Relaxed structures: F-43m CdSe(100) on P4/nmm SrTiN2(001)

4 cells of CdSe(100) on 5 of SrTiN2(001), with [01-1] along [120]; the film is strained by +0.3% and +0.3% in the plane and −0.4% along its normal. The learned potential PET-MAD placed the film on the substrate, for up to three pairs of terminations. DFT then relaxed up to 6 Å on each side of the interface, with the rest of the substrate held and the rest of the film rigid, and the same atoms of each slab alone.

The interface (32 Cd, 60 N, 32 Se, 30 Sr and 30 Ti atoms), relaxed in r2SCAN+rVV10:
184
Lattice="3.877 7.7541 0 -7.7541 3.877 0 0 0 60.48" pbc="T T F"
Sr -3.87 1.942 7.701
Sr 0.007 1.942 7.701
Sr -3.87 5.819 7.701
Sr 0.007 5.819 7.701
Sr -3.87 9.696 7.701
N -5.812 3.877 7.857
N -1.935 3.877 7.857
N -5.812 7.754 7.857
N -1.935 7.754 7.857
N 1.942 7.754 7.857
Ti -5.814 3.88 9.673
Ti -1.937 3.88 9.673
Ti 1.94 3.88 9.673
Ti -1.937 7.757 9.673
Ti 1.941 7.757 9.673
N -0.002 0.002 10.333
N -1.942 1.941 10.335
N -3.879 3.879 10.333
N -0.002 3.879 10.333
N -5.819 5.818 10.335
N -1.942 5.818 10.335
N 1.935 5.818 10.335
N -3.879 7.756 10.333
N -0.002 7.756 10.333
N -1.942 9.695 10.335
Ti -3.877 1.94 10.991
Ti 0 1.94 10.991
Ti -3.877 5.817 10.991
Ti 0 5.817 10.991
Ti -3.877 9.694 10.991
N -3.877 1.939 12.819
N 0 1.938 12.819
N -3.877 5.816 12.819
N 0 5.816 12.819
N -3.877 9.693 12.819
Sr -5.816 3.877 12.925
Sr -1.939 3.877 12.925
Sr 1.939 3.877 12.925
Sr -1.939 7.754 12.925
Sr 1.938 7.754 12.925
Sr -3.877 1.939 15.415
Sr 0 1.938 15.415
Sr -3.877 5.816 15.415
Sr 0 5.816 15.415
Sr -3.877 9.693 15.415
N -5.816 3.877 15.522
N -1.939 3.877 15.522
N 1.939 3.877 15.522
N -1.939 7.754 15.522
N 1.938 7.754 15.522
Ti -5.816 3.877 17.35
Ti -1.939 3.877 17.35
Ti 1.939 3.877 17.35
Ti -1.939 7.754 17.35
Ti 1.938 7.754 17.35
N 0 0 18.016
N -1.939 1.938 18.016
N -3.877 3.877 18.016
N 0 3.877 18.016
N -5.816 5.816 18.016
N -1.939 5.816 18.016
N 1.939 5.816 18.016
N -3.877 7.754 18.016
N 0 7.754 18.016
N -1.939 9.693 18.016
Ti -3.877 1.939 18.683
Ti 0 1.938 18.683
Ti -3.877 5.816 18.683
Ti 0 5.816 18.683
Ti -3.877 9.693 18.683
N -3.877 1.939 20.511
N 0 1.938 20.511
N -3.877 5.816 20.511
N 0 5.816 20.511
N -3.877 9.693 20.511
Sr -5.816 3.877 20.617
Sr -1.939 3.877 20.617
Sr 1.939 3.877 20.617
Sr -1.939 7.754 20.617
Sr 1.938 7.754 20.617
Sr -3.877 1.939 23.107
Sr 0 1.938 23.107
Sr -3.877 5.816 23.107
Sr 0 5.816 23.107
Sr -3.877 9.693 23.107
N -5.816 3.877 23.214
N -1.939 3.877 23.214
N 1.939 3.877 23.214
N -1.939 7.754 23.214
N 1.938 7.754 23.214
Ti -5.815 3.876 25.041
Ti -1.937 3.868 25.039
Ti 1.932 3.873 25.031
Ti -1.932 7.756 25.031
Ti 1.935 7.76 25.039
N -1.929 5.807 25.639
N 1.927 5.821 25.639
N -3.877 7.753 25.631
N -0.006 0.026 25.693
N -3.873 3.849 25.699
N -0.006 3.841 25.722
N -5.839 5.808 25.707
N 0.005 7.785 25.73
N -1.915 9.697 25.706
N -1.94 1.937 25.775
Ti -3.879 5.817 26.31
Ti -0.001 5.81 26.342
Ti -3.876 9.69 26.307
Ti -3.876 1.94 26.416
Ti -0.003 1.933 26.413
N -0.001 5.804 28.13
N -3.827 5.857 28.087
N -3.929 9.655 28.082
N 0.008 1.894 28.286
N -3.889 1.975 28.29
Sr 1.936 7.608 28.346
Sr -1.944 4.013 28.353
Sr -2.049 7.705 28.395
Sr -5.697 7.801 28.4
Sr -5.817 3.874 28.451
Cd 0.11 2.182 30.456
Cd -0.114 9.427 30.461
Se -5.136 5.788 31.217
Se -2.658 9.589 31.205
Se 1.427 7.564 31.438
Se -1.549 3.902 31.461
Cd -3.905 7.703 32.738
Cd -5.845 3.807 32.829
Cd -0.053 5.748 32.793
Cd -1.978 1.831 33.126
Se 1.904 4.763 34.33
Se -1.997 6.717 34.341
Se 0.034 0.858 34.453
Se -3.977 2.852 34.452
Cd 0.928 2.828 35.907
Cd -2.949 4.767 35.907
Cd 2.867 6.705 35.907
Cd -1.01 8.644 35.907
Se -1.01 3.797 37.429
Se -4.887 5.736 37.429
Se 0.928 7.674 37.429
Se -2.949 9.613 37.429
Cd -1.979 1.859 38.951
Cd -5.856 3.797 38.951
Cd -0.041 5.736 38.951
Cd -3.918 7.674 38.951
Se -0.041 0.89 40.472
Se -3.918 2.828 40.472
Se 1.898 4.767 40.472
Se -1.979 6.705 40.472
Cd 0.928 2.828 41.994
Cd -2.949 4.767 41.994
Cd 2.867 6.705 41.994
Cd -1.01 8.644 41.994
Se -1.01 3.797 43.516
Se -4.887 5.736 43.516
Se 0.928 7.674 43.516
Se -2.949 9.613 43.516
Cd -1.979 1.859 45.037
Cd -5.856 3.797 45.037
Cd -0.041 5.736 45.037
Cd -3.918 7.674 45.037
Se -0.041 0.89 46.559
Se -3.918 2.828 46.559
Se 1.898 4.767 46.559
Se -1.979 6.705 46.559
Cd 0.928 2.828 48.081
Cd -2.949 4.767 48.081
Cd 2.867 6.705 48.081
Cd -1.01 8.644 48.081
Se -1.023 3.799 49.597
Se -4.878 5.729 49.595
Se 0.937 7.668 49.595
Se -2.961 9.615 49.597
Cd -1.983 1.855 51.139
Cd -5.852 3.793 51.141
Cd -0.037 5.732 51.141
Cd -3.921 7.67 51.139
Se 0.087 1.144 52.69
Se -4.038 2.581 52.7
Se 1.777 4.519 52.7
Se -1.852 6.96 52.69
Cd -2.939 4.769 52.797
Cd 2.877 6.708 52.797

The strained slab of F-43m CdSe(100) alone (32 Cd and 32 Se atoms), relaxed in r2SCAN+rVV10:
64
Lattice="3.877 7.7541 0 -7.7541 3.877 0 0 0 35.84" pbc="T T F"
Cd 0.918 2.8 7.099
Cd -1.02 8.617 7.101
Se -1.275 3.899 7.225
Se -4.642 5.581 7.223
Se 1.175 7.52 7.224
Se -3.214 9.714 7.225
Cd -1.989 1.832 8.783
Cd -5.865 3.771 8.783
Cd -0.049 5.709 8.784
Cd -3.927 7.647 8.783
Se -0.043 0.876 10.319
Se -3.933 2.788 10.318
Se 1.883 4.726 10.319
Se -1.981 6.691 10.318
Cd 0.924 2.8 11.833
Cd -2.953 4.738 11.833
Cd 2.863 6.676 11.833
Cd -1.015 8.615 11.833
Se -1.015 3.769 13.355
Se -4.892 5.707 13.355
Se 0.924 7.646 13.355
Se -2.953 9.584 13.355
Cd -1.984 1.83 14.876
Cd -5.861 3.769 14.876
Cd -0.045 5.707 14.876
Cd -3.922 7.646 14.876
Se -0.045 0.861 16.398
Se -3.922 2.8 16.398
Se 1.893 4.738 16.398
Se -1.984 6.676 16.398
Cd 0.924 2.8 17.92
Cd -2.953 4.738 17.92
Cd 2.863 6.676 17.92
Cd -1.015 8.615 17.92
Se -1.015 3.769 19.441
Se -4.892 5.707 19.441
Se 0.924 7.646 19.441
Se -2.953 9.584 19.441
Cd -1.984 1.83 20.963
Cd -5.861 3.769 20.963
Cd -0.045 5.707 20.963
Cd -3.922 7.646 20.963
Se -0.045 0.861 22.485
Se -3.922 2.8 22.485
Se 1.893 4.738 22.485
Se -1.984 6.676 22.485
Cd 0.924 2.8 24.006
Cd -2.953 4.738 24.006
Cd 2.863 6.676 24.006
Cd -1.015 8.615 24.006
Se -1.027 3.77 25.523
Se -4.883 5.701 25.521
Se 0.933 7.639 25.521
Se -2.966 9.586 25.523
Cd -1.987 1.826 27.064
Cd -5.857 3.764 27.066
Cd -0.041 5.703 27.066
Cd -3.925 7.641 27.064
Se 0.083 1.116 28.616
Se -4.043 2.552 28.626
Se 1.773 4.491 28.626
Se -1.856 6.931 28.616
Cd -2.943 4.741 28.723
Cd 2.872 6.679 28.723

The interface (32 Cd, 60 N, 32 Se, 30 Sr and 30 Ti atoms), relaxed in r2SCAN+rVV10:
184
Lattice="3.877 7.7541 0 -7.7541 3.877 0 0 0 61.44" pbc="T T F"
Sr -3.87 1.942 6.586
Sr 0.007 1.942 6.586
Sr -3.87 5.819 6.586
Sr 0.007 5.819 6.586
Sr -3.87 9.696 6.586
N -5.812 3.877 6.743
N -1.935 3.877 6.743
N -5.812 7.754 6.743
N -1.935 7.754 6.743
N 1.942 7.754 6.743
Ti -5.814 3.88 8.558
Ti -1.937 3.88 8.558
Ti 1.94 3.88 8.558
Ti -1.937 7.757 8.558
Ti 1.941 7.757 8.558
N -0.002 0.002 9.218
N -1.942 1.941 9.22
N -3.879 3.879 9.218
N -0.002 3.879 9.218
N -5.819 5.818 9.22
N -1.942 5.818 9.22
N 1.935 5.818 9.22
N -3.879 7.756 9.218
N -0.002 7.756 9.218
N -1.942 9.695 9.22
Ti -3.877 1.94 9.876
Ti 0 1.94 9.876
Ti -3.877 5.817 9.876
Ti 0 5.817 9.876
Ti -3.877 9.694 9.876
N -3.877 1.939 11.704
N 0 1.938 11.704
N -3.877 5.816 11.704
N 0 5.816 11.704
N -3.877 9.693 11.704
Sr -5.816 3.877 11.81
Sr -1.939 3.877 11.81
Sr 1.939 3.877 11.81
Sr -1.939 7.754 11.81
Sr 1.938 7.754 11.81
Sr -3.877 1.939 14.3
Sr 0 1.938 14.3
Sr -3.877 5.816 14.3
Sr 0 5.816 14.3
Sr -3.877 9.693 14.3
N -5.816 3.877 14.407
N -1.939 3.877 14.407
N 1.939 3.877 14.407
N -1.939 7.754 14.407
N 1.938 7.754 14.407
Ti -5.816 3.877 16.235
Ti -1.939 3.877 16.235
Ti 1.939 3.877 16.235
Ti -1.939 7.754 16.235
Ti 1.938 7.754 16.235
N 0 0 16.901
N -1.939 1.938 16.901
N -3.877 3.877 16.901
N 0 3.877 16.901
N -5.816 5.816 16.901
N -1.939 5.816 16.901
N 1.939 5.816 16.901
N -3.877 7.754 16.901
N 0 7.754 16.901
N -1.939 9.693 16.901
Ti -3.877 1.939 17.568
Ti 0 1.938 17.568
Ti -3.877 5.816 17.568
Ti 0 5.816 17.568
Ti -3.877 9.693 17.568
N -3.877 1.939 19.396
N 0 1.938 19.396
N -3.877 5.816 19.396
N 0 5.816 19.396
N -3.877 9.693 19.396
Sr -5.816 3.877 19.503
Sr -1.939 3.877 19.503
Sr 1.939 3.877 19.503
Sr -1.939 7.754 19.503
Sr 1.938 7.754 19.503
Sr -3.877 1.939 21.992
Sr 0 1.938 21.992
Sr -3.877 5.816 21.992
Sr 0 5.816 21.992
Sr -3.877 9.693 21.992
N -5.816 3.877 22.099
N -1.939 3.877 22.099
N 1.939 3.877 22.099
N -1.939 7.754 22.099
N 1.938 7.754 22.099
Ti -5.817 3.873 23.928
Ti -1.941 3.876 23.927
Ti 1.937 3.876 23.919
Ti -1.94 7.753 23.927
Ti 1.94 7.754 23.927
N -1.943 1.939 24.576
N -3.88 3.869 24.584
N -0.002 3.879 24.564
N -5.819 5.813 24.56
N -1.942 5.814 24.583
N 1.941 5.814 24.557
N -3.881 7.749 24.564
N 0.001 7.756 24.56
N -1.938 9.688 24.581
N -3.876 11.627 24.587
Ti -0.003 1.941 25.243
Ti -3.889 5.811 25.248
Ti 0.005 5.823 25.235
Ti -3.878 9.68 25.25
Ti -0.002 9.683 25.267
N -0.001 1.978 27.043
N 0.036 5.827 27.034
N -3.913 5.811 27.05
N -3.89 9.641 27.053
N 0.004 9.681 27.079
Sr 1.918 3.875 27.247
Sr -5.821 3.858 27.292
Sr -1.937 3.885 27.273
Sr -1.958 7.707 27.325
Sr 1.959 7.76 27.32
Se -7.658 3.92 29.965
Se -1.258 5.663 29.99
Cd 0.714 1.639 31.835
Cd -2.639 4.538 31.805
Cd -4.236 10.022 31.821
Cd -0.763 7.222 31.933
Se -4.804 4.91 33.212
Se -0.948 3.009 33.291
Se 1.381 6.703 33.326
Se -2.562 8.62 33.265
Cd -1.717 0.99 34.843
Cd -5.571 2.889 34.816
Cd 0.24 4.818 34.834
Cd -3.69 6.742 34.826
Se -3.653 1.927 36.337
Se -7.53 3.865 36.337
Se -1.715 5.804 36.337
Se -5.592 7.742 36.337
Cd -2.684 3.865 37.859
Cd -6.561 5.804 37.859
Cd -0.745 7.742 37.859
Cd -4.622 9.681 37.859
Se -0.745 2.896 39.38
Se -4.622 4.834 39.38
Se 1.193 6.773 39.38
Se -2.684 8.711 39.38
Cd -1.715 0.957 40.902
Cd -5.592 2.896 40.902
Cd 0.224 4.834 40.902
Cd -3.653 6.773 40.902
Se -3.653 1.927 42.424
Se -7.53 3.865 42.424
Se -1.715 5.804 42.424
Se -5.592 7.742 42.424
Cd -2.684 3.865 43.945
Cd -6.561 5.804 43.945
Cd -0.745 7.742 43.945
Cd -4.622 9.681 43.945
Se -0.745 2.896 45.467
Se -4.622 4.834 45.467
Se 1.193 6.773 45.467
Se -2.684 8.711 45.467
Cd -1.715 0.957 46.989
Cd -5.592 2.896 46.989
Cd 0.224 4.834 46.989
Cd -3.653 6.773 46.989
Se -3.653 1.927 48.51
Se -7.53 3.865 48.51
Se -1.715 5.804 48.51
Se -5.592 7.742 48.51
Cd -2.672 3.883 50.023
Cd -6.566 5.781 50.024
Cd -0.75 7.72 50.024
Cd -4.61 9.699 50.023
Se -0.742 2.896 51.56
Se -4.615 4.84 51.564
Se 1.201 6.778 51.564
Se -2.68 8.712 51.56
Cd -2.17 1.197 53.006
Cd -5.118 2.668 53.001
Cd 0.697 4.607 53.001
Cd -4.109 7.013 53.006
Se -3.663 1.895 54.882
Se -5.602 7.711 54.882

The strained slab of F-43m CdSe(100) alone (32 Cd and 32 Se atoms), relaxed in r2SCAN+rVV10:
64
Lattice="3.877 7.7541 0 -7.7541 3.877 0 0 0 38.4" pbc="T T F"
Se -7.546 3.859 6.739
Se -1.731 5.796 6.739
Cd -2.463 4.329 8.616
Cd -6.808 5.323 8.616
Cd -0.988 7.258 8.616
Cd -4.396 10.143 8.616
Se -0.758 2.887 10.064
Se -4.635 4.825 10.067
Se 1.184 6.761 10.067
Se -2.693 8.7 10.063
Cd -1.738 0.955 11.597
Cd -5.582 2.873 11.597
Cd 0.234 4.812 11.597
Cd -3.676 6.771 11.597
Se -3.661 1.912 13.113
Se -7.538 3.851 13.113
Se -1.722 5.789 13.113
Se -5.599 7.728 13.113
Cd -2.691 3.851 14.634
Cd -6.568 5.789 14.634
Cd -0.753 7.728 14.634
Cd -4.63 9.666 14.634
Se -0.753 2.881 16.156
Se -4.63 4.82 16.156
Se 1.186 6.758 16.156
Se -2.691 8.697 16.156
Cd -1.722 0.943 17.678
Cd -5.599 2.881 17.678
Cd 0.216 4.82 17.678
Cd -3.661 6.758 17.678
Se -3.661 1.912 19.2
Se -7.538 3.851 19.2
Se -1.722 5.789 19.2
Se -5.599 7.728 19.2
Cd -2.691 3.851 20.721
Cd -6.568 5.789 20.721
Cd -0.753 7.728 20.721
Cd -4.63 9.666 20.721
Se -0.753 2.881 22.243
Se -4.63 4.82 22.243
Se 1.186 6.758 22.243
Se -2.691 8.697 22.243
Cd -1.722 0.943 23.765
Cd -5.599 2.881 23.765
Cd 0.216 4.82 23.765
Cd -3.661 6.758 23.765
Se -3.661 1.912 25.286
Se -7.538 3.851 25.286
Se -1.722 5.789 25.286
Se -5.599 7.728 25.286
Cd -2.679 3.869 26.799
Cd -6.573 5.767 26.8
Cd -0.758 7.705 26.8
Cd -4.618 9.684 26.799
Se -0.749 2.882 28.336
Se -4.622 4.825 28.34
Se 1.193 6.764 28.34
Se -2.688 8.697 28.336
Cd -2.178 1.183 29.782
Cd -5.126 2.654 29.777
Cd 0.69 4.592 29.777
Cd -4.116 6.998 29.782
Se -3.671 1.881 31.658
Se -5.609 7.697 31.658
